Relaxed surfaces of Ta27WN40Si8Zn (R3m)

Miller indices refer to the conventional cell with roughly a = 5.9 Å, c = 83.6 Å. A slab's termination, or an adsorbate's site, needn't be the most stable one. Unless it was free, the lattice is the bulk crystal's, which may come from another functional.

A (10-11) slab (120 N, 24 Si, 81 Ta, 3 W and 3 Zn atoms), relaxed in r2SCAN with the first 97 atoms held:
231
Lattice="5.8717 0 0 -2.9359 27.9633 0 0 0 30.2045" pbc="T T F"
Ta 0 25.085 11.718
Ta 2.936 25.085 11.718
Ta 0 22.202 11.893
Ta 2.936 22.2 11.893
Ta 0 19.328 12.071
Ta 2.936 19.319 12.068
Si 2.936 11.784 12.526
N 0 9.976 12.603
N 2.936 10.094 12.628
Si 0 11.639 12.557
N 0 7.302 12.799
N 2.936 7.301 12.798
N 0 4.428 12.971
N 2.936 4.427 12.972
N 0 1.549 13.147
N 2.936 1.55 13.147
N -1.469 15.85 13.127
N 1.469 15.85 13.127
N 0 26.635 13.322
N 2.936 26.635 13.322
N 0 23.757 13.497
N 2.936 23.757 13.497
Ta 1.466 8.794 13.557
Ta 4.405 8.794 13.557
Ta 1.472 5.917 13.729
Ta 4.4 5.917 13.729
N 0 20.891 13.671
N 2.936 20.889 13.67
N 0 18.153 13.837
Ta 1.468 3.036 13.906
Ta 4.404 3.036 13.906
Si 0 16.469 13.939
Si 2.936 16.481 13.889
N 2.936 18.152 13.854
Ta 1.468 0.155 14.081
Ta 4.404 0.155 14.081
N 0 12.287 14.193
N 2.936 12.414 14.243
Ta -1.468 25.24 14.256
Ta 1.468 25.24 14.256
Ta -1.468 22.356 14.431
Ta 1.468 22.356 14.431
Ta -1.465 19.482 14.604
Ta 1.465 19.482 14.604
Si 1.448 11.791 15.061
Si 4.424 11.791 15.061
N 1.496 10.133 15.189
N 4.376 10.133 15.189
N 1.467 7.457 15.335
N 4.405 7.457 15.335
N 1.469 4.583 15.511
N 4.403 4.583 15.511
N 1.468 1.703 15.685
N 4.404 1.703 15.685
N 0 16.005 15.666
N 2.936 15.963 15.668
Zn 2.936 14.047 15.785
N -1.468 26.789 15.86
N 1.468 26.789 15.86
N -1.468 23.911 16.035
N 1.468 23.911 16.035
Ta 0 8.948 16.092
W 2.936 8.906 16.097
N -1.467 21.044 16.209
N 1.467 21.044 16.209
Ta 0 6.071 16.273
Ta 2.936 6.07 16.269
Ta 0 3.19 16.444
Ta 2.936 3.189 16.444
N -1.483 18.305 16.367
N 1.483 18.305 16.367
Si -1.425 16.64 16.501
Si 1.425 16.64 16.501
Ta 0 0.31 16.619
Ta 2.936 0.309 16.619
N 1.518 12.563 16.695
N 4.354 12.563 16.695
Ta 0 25.393 16.794
Ta 2.936 25.394 16.794
Ta 0 22.509 16.969
Ta 2.936 22.51 16.969
Ta 0 19.628 17.144
Ta 2.936 19.636 17.146
Si 2.936 11.948 17.633
Si 0 12.092 17.601
N 2.936 10.285 17.679
N 0 10.402 17.704
N 0 7.609 17.874
N 2.936 7.611 17.875
N 0 4.735 18.048
N 2.936 4.737 18.047
N 0 1.858 18.223
N 2.936 1.857 18.223
N -1.467 16.159 18.203
N 1.467 16.159 18.203
N 0 26.943 18.398
N 2.936 26.943 18.398
N 0 9.64 7.521
Si 0 11.332 7.545
N 2.936 7.037 7.924
Zn 0 13.731 7.934
N 0 6.922 7.972
N 0 4.081 8.096
N 2.936 4.075 8.08
N 0 1.186 8.255
N 2.936 1.184 8.256
N -1.396 15.18 8.308
N 1.396 15.18 8.308
N 0 26.239 8.438
N 2.936 26.24 8.437
Ta 1.387 8.381 8.48
Ta 4.485 8.381 8.48
Ta 1.477 5.527 8.614
Ta 4.395 5.527 8.614
N 2.936 17.581 8.649
N 0 17.689 8.574
N 0 23.314 8.64
N 2.936 23.314 8.636
Ta 1.468 2.649 8.771
Ta 4.403 2.649 8.771
Si 2.936 15.731 8.812
Si 0 15.975 8.871
N 0 20.369 8.898
N 2.936 20.353 8.888
Ta -1.468 27.732 8.944
Ta 1.468 27.732 8.944
Ta -1.469 24.83 9.125
Ta 1.469 24.83 9.125
N 0 11.955 9.226
Ta -1.483 18.864 9.187
Ta 1.483 18.864 9.187
N 2.936 11.972 9.256
Ta -1.465 21.927 9.382
Ta 1.465 21.927 9.382
Si 1.533 11.539 10.035
Si 4.339 11.539 10.035
N 1.443 9.763 10.074
N 4.428 9.763 10.074
N 1.467 7.114 10.274
N 4.405 7.114 10.274
N 1.468 4.25 10.44
N 4.404 4.25 10.44
N 1.468 1.367 10.607
N 4.403 1.367 10.607
N 2.936 15.711 10.65
N 0 15.783 10.667
N -1.468 26.449 10.786
N 1.468 26.449 10.786
W 0 8.58 11.021
Ta 2.936 8.644 11.025
N -1.468 23.58 10.967
N 1.468 23.58 10.967
N -1.472 18.077 11.116
N 1.472 18.077 11.116
Ta 0 5.743 11.197
Ta 2.936 5.747 11.199
N -1.47 20.778 11.26
N 1.47 20.778 11.26
Ta 0 2.86 11.358
Ta 2.936 2.861 11.357
Si -1.477 16.26 11.382
Si 1.477 16.26 11.382
Ta 0 27.95 11.531
Ta 2.936 27.949 11.53
N 1.443 12.144 11.713
N 4.428 12.144 11.713
Ta 1.462 9.111 18.637
Ta 4.409 9.111 18.637
N 0 24.066 18.576
N 2.936 24.067 18.577
Ta 1.464 6.228 18.815
Ta 4.408 6.228 18.815
N 0 21.19 18.768
N 2.936 21.195 18.768
N 2.936 18.494 18.935
Ta 1.468 3.347 18.989
Ta 4.404 3.347 18.989
Si 0 16.747 19
Si 2.936 16.765 19.022
N 0 18.474 18.956
Ta 1.468 0.472 19.161
Ta 4.403 0.472 19.161
N 2.936 12.586 19.247
N 0 12.653 19.226
Ta -1.469 25.56 19.341
Ta 1.469 25.56 19.341
Ta -1.468 22.682 19.512
Ta 1.468 22.682 19.512
Ta -1.468 19.794 19.714
Ta 1.468 19.794 19.714
Si 1.475 12.208 20.155
Si 4.397 12.208 20.155
N 1.476 10.445 20.291
N 4.396 10.445 20.291
N 1.464 7.771 20.443
N 4.408 7.771 20.443
N 1.46 4.885 20.562
N 4.412 4.885 20.562
N 1.467 2.008 20.741
N 4.404 2.008 20.741
N 0 16.326 20.704
N 2.936 16.418 20.711
N -1.468 27.109 20.912
N 1.468 27.109 20.912
Ta 2.936 9.228 21.086
N -1.466 24.229 21.091
N 1.466 24.229 21.091
Ta 0 6.376 21.325
W 0 9.257 21.257
N -1.473 21.41 21.314
N 1.473 21.41 21.314
Ta 2.936 6.35 21.36
Ta 0 3.501 21.54
Ta 2.936 3.494 21.501
Zn 0 14.464 21.564
Ta 0 0.622 21.663
Ta 2.936 0.636 21.726
N -1.322 12.836 21.728
N 1.322 12.836 21.728
Si -1.509 16.811 21.725
Si 1.509 16.811 21.725
N -1.461 18.636 21.776
N 1.461 18.636 21.776
Ta 0 25.739 21.846
Ta 2.936 25.738 21.911
Ta 0 22.874 22.044
Ta 2.936 22.875 22.018
Ta 0 20.004 22.169
Ta 2.936 20.018 22.184
Si 0 11.955 22.312
N 0 10.341 22.791
